Relaxed structures from a DFT study of the Σ17 (530)[001] symmetric tilt grain boundary in fcc Al

They can include metastable forms and reference structures, such as a clean host or a free molecule. Learned potentials proposed many of the starting structures, and made any amorphous part.

One form of the boundary (Al80), relaxed in r2SCAN:
80
Lattice="3.9947 0 0 0 11.6463 0 0 0 28.3799" pbc="T T T"
Al 0 2.761 0.074
Al 1.997 9.917 0.537
Al 0 5.485 0.842
Al 1.997 1.021 1.113
Al 0 8.207 1.591
Al 1.997 3.786 1.831
Al 0 10.924 2.218
Al 1.997 6.524 2.58
Al 0 2.08 2.753
Al 1.997 9.211 3.361
Al 0 4.807 3.61
Al 1.997 0.295 3.83
Al 0 7.541 4.451
Al 1.997 3.114 4.579
Al 0 10.177 5.098
Al 0 1.39 5.295
Al 1.997 5.794 5.258
Al 0 4.015 6.55
Al 1.997 8.438 6.55
Al 1.997 11.454 6.55
Al 0 1.39 7.805
Al 1.997 5.794 7.841
Al 0 10.177 8.001
Al 1.997 3.114 8.52
Al 0 7.541 8.648
Al 1.997 0.295 9.269
Al 0 4.807 9.489
Al 1.997 9.211 9.739
Al 0 2.08 10.346
Al 1.997 6.524 10.519
Al 0 10.924 10.882
Al 1.997 3.786 11.268
Al 0 8.207 11.508
Al 1.997 1.021 11.986
Al 0 5.485 12.257
Al 1.997 9.917 12.562
Al 0 2.761 13.025
Al 1.997 7.185 13.268
Al 0 0 13.645
Al 1.997 4.461 14.021
Al 0 8.885 14.264
Al 1.997 1.729 14.727
Al 0 6.161 15.032
Al 1.997 10.625 15.303
Al 0 3.44 15.781
Al 1.997 7.86 16.021
Al 0 0.722 16.408
Al 1.997 5.123 16.77
Al 0 9.566 16.943
Al 1.997 2.435 17.551
Al 0 6.839 17.8
Al 1.997 11.351 18.02
Al 0 4.105 18.641
Al 1.997 8.532 18.769
Al 0 1.469 19.288
Al 1.997 5.852 19.448
Al 0 10.257 19.485
Al 1.997 0.192 20.74
Al 1.997 3.208 20.74
Al 0 7.632 20.74
Al 1.997 5.852 22.031
Al 0 10.257 21.995
Al 0 1.469 22.191
Al 1.997 8.532 22.71
Al 0 4.105 22.838
Al 1.997 11.351 23.459
Al 0 6.839 23.679
Al 1.997 2.435 23.929
Al 0 9.566 24.536
Al 1.997 5.123 24.709
Al 0 0.722 25.072
Al 1.997 7.86 25.458
Al 0 3.44 25.698
Al 1.997 10.625 26.176
Al 0 6.161 26.447
Al 1.997 1.729 26.752
Al 0 8.885 27.215
Al 1.997 4.461 27.458
Al 0 0 27.835
Al 1.997 7.185 28.211

One form of the boundary (Al80), relaxed in r2SCAN:
80
Lattice="3.9947 0 0 0 11.6463 0 0 0 28.3478" pbc="T T T"
Al 0.999 6.5 0.17
Al 2.996 2.054 0.512
Al 0.999 9.25 0.835
Al 2.996 4.789 1.171
Al 0.999 0.351 1.547
Al 2.996 7.522 1.881
Al 0.999 3.073 2.229
Al 2.996 10.296 2.507
Al 0.999 5.815 2.935
Al 2.996 1.351 3.301
Al 0.999 8.559 3.563
Al 2.996 4.112 3.904
Al 0.999 11.32 4.363
Al 2.996 6.832 4.662
Al 0.999 2.321 5.007
Al 2.996 9.598 5.134
Al 0.999 5.201 5.757
Al 0.999 7.896 6.338
Al 2.996 0.454 6.409
Al 2.996 3.443 6.472
Al 2.996 6.278 7.731
Al 2.996 9.266 7.669
Al 0.999 2.073 7.803
Al 0.999 11.024 8.383
Al 2.996 3.775 9.007
Al 0.999 8.144 9.133
Al 2.996 1.009 9.478
Al 0.999 5.497 9.778
Al 2.996 9.935 10.237
Al 0.999 2.735 10.578
Al 2.996 7.174 10.839
Al 0.999 11.638 11.205
Al 2.996 4.473 11.633
Al 0.999 8.896 11.911
Al 2.996 1.699 12.259
Al 0.999 6.174 12.593
Al 2.996 10.612 12.97
Al 0.999 3.427 13.306
Al 2.996 7.877 13.629
Al 0.999 0.677 13.97
Al 2.996 5.146 14.344
Al 0.999 9.592 14.685
Al 2.996 2.396 15.009
Al 0.999 6.858 15.345
Al 2.996 11.295 15.721
Al 0.999 4.124 16.055
Al 2.996 8.573 16.403
Al 0.999 1.35 16.681
Al 2.996 5.831 17.109
Al 0.999 10.296 17.475
Al 2.996 3.088 17.737
Al 0.999 7.534 18.078
Al 2.996 0.326 18.537
Al 0.999 4.814 18.836
Al 2.996 9.326 19.181
Al 0.999 2.048 19.308
Al 2.996 6.445 19.931
Al 2.996 3.75 20.512
Al 0.999 8.203 20.646
Al 0.999 11.192 20.583
Al 0.999 2.38 21.843
Al 0.999 5.369 21.905
Al 2.996 9.573 21.977
Al 2.996 0.622 22.557
Al 0.999 7.871 23.181
Al 2.996 3.503 23.307
Al 0.999 10.637 23.652
Al 2.996 6.149 23.952
Al 0.999 1.711 24.41
Al 2.996 8.911 24.752
Al 0.999 4.473 25.013
Al 2.996 0.008 25.379
Al 0.999 7.173 25.807
Al 2.996 2.75 26.085
Al 0.999 9.947 26.433
Al 2.996 5.472 26.767
Al 0.999 1.035 27.143
Al 2.996 8.219 27.48
Al 0.999 3.769 27.803
Al 2.996 10.969 28.144

One form of the boundary (Al80), relaxed in r2SCAN:
80
Lattice="3.9947 0 0 0 11.6463 0 0 0 28.3775" pbc="T T T"
Al 0 4.142 0.133
Al 1.997 11.305 0.593
Al 0 6.882 0.856
Al 1.997 2.429 1.155
Al 0 9.581 1.684
Al 1.997 5.181 1.862
Al 0 0.671 2.247
Al 1.997 7.902 2.719
Al 0 3.469 2.875
Al 1.997 10.522 3.421
Al 0 6.214 3.535
Al 1.997 1.787 3.818
Al 1.997 4.548 4.596
Al 0 8.656 4.838
Al 0 11.622 4.944
Al 0 2.931 5.675
Al 0 5.661 6.126
Al 1.997 1.236 6.341
Al 1.997 10.062 6.31
Al 1.997 7.334 6.923
Al 1.997 4.201 7.549
Al 0 0.012 7.697
Al 0 8.921 8.04
Al 1.997 1.709 8.831
Al 0 6.128 8.757
Al 1.997 10.558 9.258
Al 0 3.442 9.532
Al 1.997 7.838 9.782
Al 0 0.663 10.387
Al 1.997 5.12 10.503
Al 0 9.538 10.909
Al 1.997 2.41 11.409
Al 0 6.823 11.552
Al 1.997 11.265 12.024
Al 0 4.106 12.307
Al 1.997 8.522 12.609
Al 0 1.362 13.095
Al 1.997 5.797 13.295
Al 0 10.255 13.681
Al 1.997 3.08 14.101
Al 0 7.504 14.322
Al 1.997 0.342 14.781
Al 0 4.764 15.045
Al 1.997 9.217 15.343
Al 0 2.065 15.872
Al 1.997 6.465 16.051
Al 0 10.975 16.436
Al 1.997 3.744 16.908
Al 0 8.178 17.064
Al 1.997 1.125 17.61
Al 0 5.432 17.724
Al 1.997 9.859 18.007
Al 1.997 7.098 18.785
Al 0 2.99 19.026
Al 0 0.025 19.133
Al 0 8.715 19.864
Al 0 5.986 20.315
Al 1.997 1.584 20.499
Al 1.997 10.41 20.53
Al 1.997 4.313 21.112
Al 1.997 7.445 21.738
Al 0 11.634 21.885
Al 0 2.725 22.229
Al 0 5.518 22.946
Al 1.997 9.937 23.02
Al 1.997 1.088 23.446
Al 0 8.204 23.72
Al 1.997 3.809 23.97
Al 0 10.984 24.576
Al 1.997 6.526 24.691
Al 0 2.108 25.098
Al 1.997 9.236 25.598
Al 0 4.823 25.741
Al 1.997 0.382 26.213
Al 0 7.541 26.496
Al 1.997 3.124 26.798
Al 0 10.284 27.284
Al 1.997 5.849 27.484
Al 0 1.391 27.87
Al 1.997 8.567 28.29

One form of the boundary (Al158), relaxed in r2SCAN:
158
Lattice="7.9893 0 0 0 11.6463 0 0 0 28.0409" pbc="T T T"
Al 6.997 6.336 0.142
Al 2.989 6.328 0.169
Al 0.999 1.883 0.502
Al 4.993 1.889 0.513
Al 2.997 9.07 0.799
Al 6.988 9.073 0.806
Al 4.994 4.637 1.113
Al 0.998 4.627 1.211
Al 2.997 0.181 1.529
Al 6.989 0.18 1.53
Al 4.994 7.333 1.883
Al 0.996 7.354 1.868
Al 2.966 2.919 2.207
Al 7.021 2.918 2.21
Al 0.998 10.13 2.46
Al 4.992 10.121 2.466
Al 2.985 5.644 2.976
Al 7 5.646 2.964
Al 0.998 1.202 3.29
Al 4.993 1.189 3.281
Al 3.005 8.352 3.534
Al 6.98 8.352 3.537
Al 4.994 3.927 3.745
Al 0.996 3.975 4.071
Al 3.008 11.186 4.318
Al 6.977 11.185 4.318
Al 0.996 6.665 4.702
Al 4.995 6.445 4.841
Al 2.967 2.24 4.953
Al 7.016 2.24 4.955
Al 4.992 9.406 5.026
Al 0.999 9.467 5.026
Al 0.997 0.475 6.286
Al 4.994 0.455 6.286
Al 4.99 3.587 6.286
Al 2.591 4.92 6.286
Al 7.389 4.923 6.286
Al 3 7.826 6.286
Al 6.986 7.826 6.286
Al 4.992 9.406 7.546
Al 0.999 9.467 7.546
Al 2.967 2.24 7.618
Al 7.016 2.24 7.617
Al 4.995 6.445 7.731
Al 0.996 6.665 7.87
Al 3.008 11.186 8.254
Al 6.977 11.185 8.254
Al 0.996 3.975 8.501
Al 4.994 3.927 8.827
Al 3.005 8.352 9.038
Al 6.98 8.352 9.034
Al 0.998 1.202 9.282
Al 4.993 1.189 9.291
Al 2.985 5.644 9.596
Al 7 5.646 9.608
Al 0.998 10.13 10.112
Al 4.992 10.121 10.105
Al 2.966 2.919 10.365
Al 7.021 2.918 10.362
Al 4.994 7.333 10.689
Al 0.996 7.354 10.704
Al 2.997 0.181 11.043
Al 6.989 0.18 11.042
Al 0.998 4.627 11.361
Al 4.994 4.637 11.459
Al 2.997 9.07 11.772
Al 6.988 9.073 11.766
Al 0.999 1.883 12.07
Al 4.993 1.889 12.059
Al 2.989 6.328 12.403
Al 6.997 6.336 12.43
Al 1 10.793 12.806
Al 4.992 10.793 12.803
Al 2.989 3.607 13.125
Al 6.998 3.602 13.115
Al 0.991 8.044 13.477
Al 5 8.039 13.468
Al 2.998 0.853 13.789
Al 6.989 0.854 13.786
Al 0.992 5.31 14.162
Al 5.001 5.318 14.19
Al 2.996 9.758 14.533
Al 6.99 9.763 14.522
Al 1.001 2.573 14.827
Al 4.992 2.577 14.82
Al 2.995 7.01 15.134
Al 6.991 7.019 15.232
Al 4.992 11.466 15.55
Al 1 11.466 15.55
Al 2.995 4.314 15.903
Al 6.993 4.292 15.888
Al 0.968 8.729 16.23
Al 5.024 8.727 16.228
Al 2.997 1.526 16.487
Al 6.991 1.516 16.48
Al 0.99 6 16.985
Al 5.004 6.002 16.996
Al 6.992 10.445 17.311
Al 2.997 10.457 17.301
Al 1.009 3.294 17.558
Al 4.985 3.294 17.555
Al 2.995 7.719 17.765
Al 6.993 7.671 18.092
Al 1.012 0.461 18.339
Al 4.981 0.461 18.338
Al 6.993 4.981 18.723
Al 2.995 5.201 18.861
Al 2.998 2.24 19.046
Al 6.991 2.18 19.046
Al 0.973 9.406 18.976
Al 5.022 9.406 18.974
Al 1.004 3.82 20.306
Al 4.99 3.82 20.306
Al 0.6 6.723 20.306
Al 5.398 6.726 20.306
Al 2.999 8.06 20.306
Al 2.995 11.192 20.306
Al 6.993 11.171 20.306
Al 2.998 2.24 21.567
Al 6.991 2.18 21.566
Al 0.973 9.406 21.637
Al 5.022 9.406 21.639
Al 2.995 5.201 21.752
Al 6.993 4.981 21.89
Al 1.012 0.461 22.274
Al 4.981 0.461 22.275
Al 6.993 7.671 22.521
Al 2.995 7.719 22.848
Al 1.009 3.294 23.055
Al 4.985 3.294 23.058
Al 6.992 10.445 23.302
Al 2.997 10.457 23.312
Al 0.99 6 23.628
Al 5.004 6.002 23.617
Al 2.997 1.526 24.126
Al 6.991 1.516 24.133
Al 0.968 8.729 24.382
Al 5.024 8.727 24.385
Al 2.995 4.314 24.709
Al 6.993 4.292 24.725
Al 1 11.466 25.062
Al 4.992 11.466 25.063
Al 6.991 7.019 25.381
Al 2.995 7.01 25.479
Al 1.001 2.573 25.786
Al 4.992 2.577 25.793
Al 2.996 9.758 26.08
Al 6.99 9.763 26.09
Al 5.001 5.318 26.423
Al 0.992 5.31 26.451
Al 2.998 0.853 26.824
Al 6.989 0.854 26.827
Al 0.991 8.044 27.136
Al 5 8.039 27.145
Al 2.989 3.607 27.488
Al 6.998 3.602 27.497
Al 1 10.793 27.806
Al 4.992 10.793 27.809

The cleaved cell (Al80), relaxed in r2SCAN:
80
Lattice="3.9947 0 0 0 11.6463 0 0 0 41.3479" pbc="T T F"
Al 2.999 9.267 6.913
Al 1.001 2.095 7.24
Al 2.999 6.605 7.575
Al 1.001 11.014 7.715
Al 2.999 3.846 8.006
Al 1.001 8.259 8.549
Al 2.999 1.058 8.848
Al 1.001 5.513 9.146
Al 2.999 9.986 9.556
Al 1.001 2.782 9.863
Al 2.999 7.196 10.28
Al 1.001 11.644 10.566
Al 2.999 4.452 10.886
Al 1.001 8.902 11.287
Al 2.999 1.704 11.597
Al 1.001 6.144 11.968
Al 2.999 10.602 12.343
Al 1.001 3.412 12.646
Al 2.999 7.864 13.047
Al 1.001 0.66 13.35
Al 2.999 5.12 13.718
Al 1.001 9.579 14.103
Al 2.999 2.384 14.393
Al 1.001 6.83 14.757
Al 2.999 11.281 15.135
Al 1.001 4.106 15.452
Al 2.999 8.556 15.836
Al 1.001 1.334 16.094
Al 2.999 5.81 16.531
Al 1.001 10.271 16.905
Al 2.999 3.059 17.158
Al 1.001 7.497 17.515
Al 2.999 0.292 17.977
Al 1.001 4.783 18.269
Al 2.999 9.282 18.616
Al 1.001 2.009 18.731
Al 2.999 6.405 19.388
Al 2.999 3.702 19.935
Al 1.001 11.154 20.027
Al 1.001 8.169 20.081
Al 1.001 2.346 21.267
Al 1.001 5.331 21.32
Al 2.999 9.525 21.413
Al 2.999 0.582 21.96
Al 1.001 7.832 22.617
Al 2.999 3.459 22.732
Al 1.001 10.607 23.079
Al 2.999 6.115 23.371
Al 1.001 1.674 23.833
Al 2.999 8.882 24.19
Al 1.001 4.448 24.443
Al 2.999 11.633 24.817
Al 1.001 7.157 25.254
Al 2.999 2.733 25.512
Al 1.001 9.93 25.895
Al 2.999 5.458 26.213
Al 1.001 1.007 26.59
Al 2.999 8.207 26.955
Al 1.001 3.755 27.245
Al 2.999 10.943 27.63
Al 1.001 6.483 27.998
Al 2.999 2.041 28.301
Al 1.001 9.235 28.702
Al 2.999 4.779 29.005
Al 1.001 0.32 29.38
Al 2.999 7.527 29.751
Al 1.001 3.079 30.061
Al 2.999 10.276 30.462
Al 1.001 5.821 30.782
Al 2.999 1.372 31.068
Al 1.001 8.605 31.484
Al 2.999 4.162 31.792
Al 1.001 11.336 32.201
Al 2.999 6.881 32.5
Al 1.001 2.436 32.799
Al 2.999 9.669 33.341
Al 1.001 5.191 33.633
Al 2.999 0.782 33.773
Al 1.001 7.918 34.108
Al 2.999 3.444 34.434
